Relaxed point defects in Zn11Mg3O14 (R3)

Each is one defect in a periodic cell, named by the atoms that it adds and removes. Nearby atoms may have rearranged, and its site needn't be the most stable one. Unless it was free, the lattice is the bulk crystal's, which may come from another functional.

One Zn vacancy (Mg24O112Zn87, charge -2), relaxed in r2SCAN+rVV10:
223
Lattice="-7.9402 4.5843 9.7924 -7.9402 -4.5843 -9.7924 0 -9.1685 9.7924" pbc="T T T"
O -7.94 -4.584 -6.072
Mg -8.513 -6.22 -4.911
Mg -6.237 -4.262 -4.911
Mg -9.071 -3.27 -4.911
O -9.063 -7.828 -3.681
O -6.827 -5.882 -3.689
O -9.621 -4.9 -3.689
O -4.57 -3.935 -3.682
O -7.373 -2.971 -3.689
O -10.188 -1.99 -3.681
Zn -7.37 -7.541 -2.448
Zn -10.209 -6.521 -2.448
Zn -5.128 -5.581 -2.449
Zn -7.94 -4.584 -2.427
Zn -10.786 -3.6 -2.448
Zn -5.664 -2.612 -2.448
Zn -8.483 -1.65 -2.448
O -7.947 -9.14 -1.175
O -5.68 -7.23 -1.213
O -8.52 -6.225 -1.199
O -11.362 -5.218 -1.213
O -6.229 -4.266 -1.199
O -9.072 -3.262 -1.199
O -11.882 -2.3 -1.175
O -3.991 -2.312 -1.176
O -6.778 -1.304 -1.213
Mg -8.497 -10.862 -0.004
Mg -6.239 -8.856 -0.003
Mg -9.075 -7.857 -0.001
Zn -6.81 -5.902 0.014
Zn -9.646 -4.904 0.014
Mg -12.49 -3.922 -0.003
Mg -4.538 -3.931 -0.001
Zn -7.364 -2.947 0.014
Mg -10.207 -1.965 0
Mg -2.225 -1.927 -0.004
Mg -13.098 -0.964 -0.004
Mg -5.091 -0.975 -0.003
O -6.822 -10.467 1.195
O -9.625 -9.458 1.194
O -4.567 -8.509 1.213
O -7.375 -7.55 1.204
O -10.195 -6.563 1.211
O -13.025 -5.543 1.213
O -5.099 -5.547 1.211
O -7.94 -4.584 1.246
O -10.791 -3.591 1.204
O -2.877 -3.607 1.194
O -13.594 -2.611 1.195
O -5.655 -2.612 1.204
O -8.527 -1.643 1.211
O -11.318 -0.688 1.194
O -3.405 -0.674 1.195
O -6.228 0.299 1.213
O -9.135 -12.331 1.29
O -0.634 -1.746 1.29
O -14.052 0.324 1.289
Zn -7.376 -12.19 2.356
Zn -5.135 -10.191 2.437
Zn -10.787 -8.18 2.44
Zn -5.666 -7.2 2.445
Zn -3.403 -5.252 2.44
Zn -11.342 -5.245 2.445
Zn -14.199 -4.21 2.437
Zn -14.81 -1.27 2.355
Zn -6.812 -1.307 2.445
Zn -9.631 -0.321 2.44
Zn -1.636 -0.292 2.356
Zn -4.487 0.649 2.436
Zn -10.215 -11.093 2.456
Zn -7.947 -9.19 2.467
Zn -8.483 -6.241 2.453
Zn -6.234 -4.227 2.453
Zn -9.103 -3.285 2.453
Zn -1.166 -3.3 2.456
Zn -11.926 -2.275 2.467
Zn -3.947 -2.287 2.467
Zn -12.44 0.64 2.455
O -5.678 -11.803 3.696
O -8.504 -10.803 3.711
O -11.356 -9.797 3.67
O -6.22 -8.836 3.684
O -9.076 -7.841 3.694
O -11.903 -6.879 3.713
O -3.971 -6.869 3.713
O -6.777 -5.885 3.683
O -9.648 -4.941 3.683
O -1.717 -4.936 3.67
O -12.482 -3.948 3.684
O -4.552 -3.94 3.694
O -15.323 -2.934 3.696
O -7.395 -2.927 3.683
O -10.192 -1.972 3.694
O -2.272 -1.963 3.711
O -13.044 -0.986 3.711
O -5.118 -0.969 3.684
O -7.946 -0.005 3.713
O -10.747 0.981 3.67
O -2.819 0.984 3.696
Zn -6.802 -10.493 4.884
Zn -9.638 -9.495 4.909
Mg -12.484 -8.517 4.901
Mg -4.537 -8.512 4.89
Zn -7.366 -7.536 4.908
Mg -10.206 -6.554 4.9
Mg -2.262 -6.553 4.901
Mg -13.042 -5.567 4.89
Mg -5.102 -5.562 4.9
Zn -7.94 -4.584 4.892
Zn -10.783 -3.605 4.908
Zn -2.838 -3.6 4.909
Zn -13.627 -2.615 4.884
Zn -5.671 -2.611 4.908
Mg -8.513 -1.637 4.9
Zn -11.344 -0.658 4.909
Zn -3.392 -0.644 4.884
Mg -6.24 0.326 4.89
Mg -9.074 1.318 4.901
O -13.014 -10.127 6.079
O -5.093 -10.123 6.107
O -7.93 -9.165 6.14
O -10.784 -8.178 6.094
O -2.853 -8.16 6.075
O -13.58 -7.202 6.075
O -5.652 -7.191 6.092
O -8.531 -6.22 6.108
O -0.604 -6.207 6.079
O -11.341 -5.262 6.092
O -3.406 -5.251 6.094
O -14.16 -4.281 6.107
O -6.228 -4.278 6.108
O -9.061 -3.255 6.108
O -11.912 -2.303 6.14
O -3.978 -2.285 6.14
O -6.827 -1.3 6.092
O -9.63 -0.324 6.094
O -4.567 0.65 6.107
O -7.387 1.609 6.075
O -10.203 2.581 6.079
Zn -11.354 -9.844 7.341
Zn -3.415 -9.845 7.319
Zn -6.231 -8.811 7.349
Zn -9.104 -7.874 7.349
Zn -14.758 -5.872 7.319
Zn -6.813 -5.895 7.346
Zn -9.639 -4.905 7.346
Zn -1.679 -4.911 7.341
Zn -12.455 -3.951 7.349
Zn -4.509 -3.947 7.349
Zn -7.369 -2.953 7.346
Zn -10.207 -1.931 7.349
Zn -5.134 -0.991 7.35
Zn -10.788 1.002 7.341
Zn -5.646 1.964 7.319
Zn -14.245 -8.824 7.426
Zn -1.116 -7.923 7.426
Zn -11.94 -6.89 7.37
Zn -3.944 -6.896 7.369
Zn -7.937 0.032 7.369
Zn -8.46 2.996 7.426
O -1.816 -9.548 8.488
O -15.3 -7.405 8.488
O -6.703 3.2 8.487
O -9.644 -9.523 8.574
O -12.48 -8.534 8.582
O -4.561 -8.514 8.588
O -7.395 -7.506 8.576
O -10.191 -6.555 8.579
O -2.25 -6.541 8.582
O -13.032 -5.546 8.588
O -5.108 -5.548 8.579
O -7.94 -4.584 8.613
O -10.743 -3.596 8.576
O -2.811 -3.591 8.574
O -5.683 -2.651 8.576
O -8.521 -1.649 8.579
O -11.365 -0.64 8.574
O -6.227 0.307 8.589
O -9.091 1.322 8.582
Zn -7.937 -9.166 9.784
Zn -10.792 -8.191 9.81
Zn -2.724 -8.227 9.785
Zn -13.703 -7.28 9.785
Zn -5.657 -7.205 9.8
Mg -8.511 -6.224 9.792
Zn -11.352 -5.251 9.8
Zn -3.391 -5.25 9.81
Mg -6.235 -4.259 9.792
Mg -9.074 -3.27 9.791
Zn -11.909 -2.296 9.784
Zn -3.974 -2.291 9.784
Zn -6.812 -1.297 9.8
Zn -9.638 -0.311 9.809
Zn -7.393 1.754 9.785
O -9.055 -7.837 11
O -11.893 -6.861 11.021
O -3.992 -6.869 11.021
O -6.826 -5.882 10.986
O -9.621 -4.901 10.986
O -4.566 -3.924 11
O -7.374 -2.971 10.986
O -10.199 -1.992 10.999
O -7.935 -0.023 11.021
Zn -7.364 -7.543 12.238
Zn -10.208 -6.519 12.239
Zn -5.131 -5.581 12.239
Zn -10.79 -3.604 12.238
Zn -5.666 -2.606 12.238
Zn -8.481 -1.653 12.239
Zn -7.94 -4.584 12.265
O -5.684 -7.234 13.465
O -8.517 -6.233 13.473
O -11.363 -5.213 13.465
O -6.224 -4.26 13.473
O -9.079 -3.261 13.473
O -6.773 -1.305 13.465
Zn -11.91 -6.879 14.676
Zn -3.968 -6.875 14.676
Zn -6.808 -5.9 14.713
Zn -9.646 -4.906 14.713
Zn -7.366 -2.946 14.713
Zn -7.943 0.001 14.676
O -7.94 -4.584 15.909

One Mg vacancy (Mg23O112Zn88, charge -2), relaxed in r2SCAN+rVV10:
223
Lattice="-7.9402 4.5843 9.7924 -7.9402 -4.5843 -9.7924 0 -9.1685 9.7924" pbc="T T T"
O -7.93 -4.592 -6.057
Zn -7.94 -9.166 -4.888
Mg -8.512 -6.219 -4.899
Mg -6.243 -4.258 -4.903
Mg -9.074 -3.272 -4.909
Zn -3.974 -2.296 -4.902
O -9.077 -7.824 -3.711
O -6.821 -5.883 -3.692
O -9.626 -4.899 -3.691
O -4.567 -3.937 -3.678
O -7.376 -2.964 -3.692
O -10.192 -1.986 -3.675
Zn -7.361 -7.514 -2.474
Zn -5.663 -2.601 -2.451
Zn -8.487 -1.647 -2.451
Zn -10.195 -6.536 -2.442
Zn -5.123 -5.575 -2.444
Zn -7.945 -4.57 -2.422
Zn -10.792 -3.6 -2.448
O -7.896 -9.043 -1.283
O -5.654 -7.213 -1.213
O -8.523 -6.2 -1.2
O -11.37 -5.218 -1.219
O -6.223 -4.253 -1.204
O -9.084 -3.251 -1.199
O -11.908 -2.294 -1.172
O -3.971 -2.292 -1.181
O -6.783 -1.309 -1.211
Zn -7.956 -13.652 -0.017
Mg -6.288 -8.889 -0.002
Mg -9.06 -7.92 -0.003
Zn -3.98 -6.88 -0.008
Zn -6.809 -5.909 0
Zn -9.645 -4.914 0.008
Mg -12.48 -3.93 0.003
Mg -4.541 -3.927 0.002
Zn -7.371 -2.948 0.013
Mg -10.207 -1.962 0.006
Mg -2.265 -1.95 0.004
Mg -13.052 -0.972 -0.004
Mg -5.097 -0.971 -0.001
O -4.547 -8.491 1.201
O -7.377 -7.555 1.191
O -10.193 -6.54 1.203
O -13.03 -5.541 1.208
O -5.096 -5.537 1.214
O -7.936 -4.582 1.244
O -10.79 -3.583 1.201
O -2.855 -3.59 1.198
O -13.589 -2.612 1.203
O -5.661 -2.61 1.199
O -0.587 -1.664 1.203
O -8.535 -1.635 1.218
O -11.347 -0.677 1.208
O -3.426 -0.683 1.194
O -14.164 0.303 1.205
O -6.227 0.307 1.212
O -9.105 -12.547 1.298
O -6.696 -10.451 1.294
O -9.713 -9.387 1.296
Zn -7.401 -12.087 2.363
Zn -10.141 -11.1 2.361
Zn -7.961 -9.231 2.379
Zn -5.676 -7.21 2.436
Zn -8.489 -6.256 2.443
Zn -11.333 -5.247 2.44
Zn -3.401 -5.25 2.447
Zn -14.18 -4.226 2.447
Zn -6.241 -4.232 2.449
Zn -1.154 -3.287 2.445
Zn -14.78 -1.287 2.434
Zn -6.818 -1.301 2.447
Zn -9.638 -0.312 2.448
Zn -12.474 0.659 2.438
Zn -4.487 0.651 2.439
Zn -5.1 -10.166 2.465
Zn -10.803 -8.17 2.462
Zn -9.097 -3.289 2.452
Zn -11.917 -2.284 2.47
Zn -3.976 -2.281 2.466
Zn -1.703 -0.337 2.46
O -5.672 -11.835 3.699
O -8.516 -10.82 3.693
O -11.377 -9.813 3.699
O -6.225 -8.826 3.703
O -9.069 -7.832 3.709
O -11.901 -6.876 3.714
O -3.97 -6.87 3.713
O -6.777 -5.88 3.674
O -9.647 -4.935 3.685
O -1.706 -4.939 3.668
O -12.477 -3.947 3.682
O -4.548 -3.93 3.683
O -15.332 -2.927 3.674
O -7.393 -2.92 3.683
O -10.192 -1.967 3.693
O -2.259 -1.961 3.685
O -13.051 -0.975 3.69
O -5.117 -0.964 3.694
O -7.943 0.002 3.721
O -10.748 0.984 3.681
O -2.825 0.993 3.703
Zn -11.896 -11.454 4.872
Zn -6.802 -10.484 4.875
Zn -9.651 -9.496 4.876
Mg -12.48 -8.515 4.895
Mg -4.541 -8.512 4.891
Zn -7.376 -7.541 4.887
Mg -10.202 -6.549 4.904
Mg -2.268 -6.547 4.907
Mg -13.048 -5.568 4.901
Mg -5.105 -5.557 4.89
Zn -7.939 -4.587 4.888
Zn -10.78 -3.608 4.911
Zn -2.833 -3.609 4.916
Zn -13.615 -2.623 4.896
Zn -5.672 -2.612 4.911
Mg -8.511 -1.637 4.899
Zn -11.344 -0.652 4.902
Zn -3.401 -0.648 4.91
Mg -6.236 0.333 4.896
Mg -9.077 1.317 4.898
O -13.033 -10.129 6.11
O -5.094 -10.13 6.104
O -7.941 -9.174 6.136
O -10.787 -8.176 6.097
O -2.851 -8.187 6.071
O -13.581 -7.192 6.072
O -5.657 -7.19 6.092
O -8.529 -6.215 6.113
O -0.592 -6.221 6.095
O -11.343 -5.259 6.098
O -3.413 -5.239 6.071
O -14.149 -4.278 6.082
O -6.229 -4.273 6.102
O -9.059 -3.249 6.108
O -11.906 -2.292 6.13
O -3.976 -2.282 6.136
O -6.825 -1.293 6.098
O -9.627 -0.321 6.094
O -4.572 0.664 6.114
O -7.381 1.618 6.093
O -10.204 2.59 6.105
Zn -11.331 -9.834 7.348
Zn -3.391 -9.809 7.337
Zn -14.164 -8.837 7.32
Zn -6.244 -8.821 7.343
Zn -9.101 -7.871 7.343
Zn -4.001 -6.879 7.339
Zn -6.821 -5.888 7.347
Zn -9.642 -4.902 7.347
Zn -12.475 -3.947 7.349
Zn -7.364 -2.96 7.345
Zn -10.212 -1.939 7.347
Zn -5.126 -0.995 7.35
Zn -10.791 0.993 7.345
Zn -5.666 1.976 7.348
Zn -1.131 -7.811 7.418
Zn -11.94 -6.889 7.372
Zn -14.818 -5.886 7.419
Zn -1.643 -4.945 7.424
Zn -4.494 -3.96 7.352
Zn -7.944 0.012 7.368
Zn -8.481 2.96 7.351
O -15.245 -7.609 8.472
O -2.387 -6.571 8.483
O -9.643 -9.523 8.584
O -1.709 -9.522 8.569
O -12.461 -8.534 8.59
O -4.566 -8.545 8.581
O -7.397 -7.51 8.575
O -10.192 -6.546 8.581
O -13.051 -5.553 8.587
O -5.135 -5.54 8.586
O -7.945 -4.579 8.617
O -10.746 -3.596 8.569
O -2.805 -3.592 8.576
O -5.681 -2.645 8.571
O -8.517 -1.647 8.582
O -11.358 -0.628 8.578
O -6.227 0.323 8.589
O -9.089 1.324 8.578
O -6.778 3.256 8.578
Zn -7.935 -9.164 9.786
Zn -10.79 -8.184 9.803
Zn -2.759 -8.124 9.785
Zn -13.713 -7.17 9.793
Zn -5.651 -7.199 9.785
Mg -8.509 -6.223 9.792
Zn -3.302 -5.267 9.798
Zn -11.351 -5.244 9.805
Mg -6.229 -4.261 9.792
Mg -9.078 -3.27 9.791
Zn -3.96 -2.308 9.79
Zn -6.804 -1.314 9.8
Zn -9.644 -0.319 9.803
Zn -7.374 1.657 9.797
O -9.054 -7.839 11.002
O -11.883 -6.889 11.021
O -3.967 -6.876 11.021
O -6.82 -5.884 10.99
O -9.621 -4.902 10.988
O -4.586 -3.918 10.998
O -7.383 -2.965 10.985
O -10.194 -1.98 10.995
O -7.937 -0.006 11.022
Zn -7.356 -7.537 12.231
Zn -10.205 -6.525 12.238
Zn -5.099 -5.572 12.225
Zn -10.788 -3.592 12.232
Zn -5.669 -2.61 12.231
Zn -8.485 -1.649 12.244
Zn -7.937 -4.584 12.262
O -5.686 -7.23 13.466
O -8.523 -6.237 13.474
O -11.365 -5.22 13.464
O -6.226 -4.258 13.475
O -9.081 -3.256 13.47
O -6.776 -1.304 13.461
Zn -6.806 -5.899 14.687
Zn -9.643 -4.898 14.707
Zn -7.365 -2.948 14.712
O -7.954 -4.6 15.895
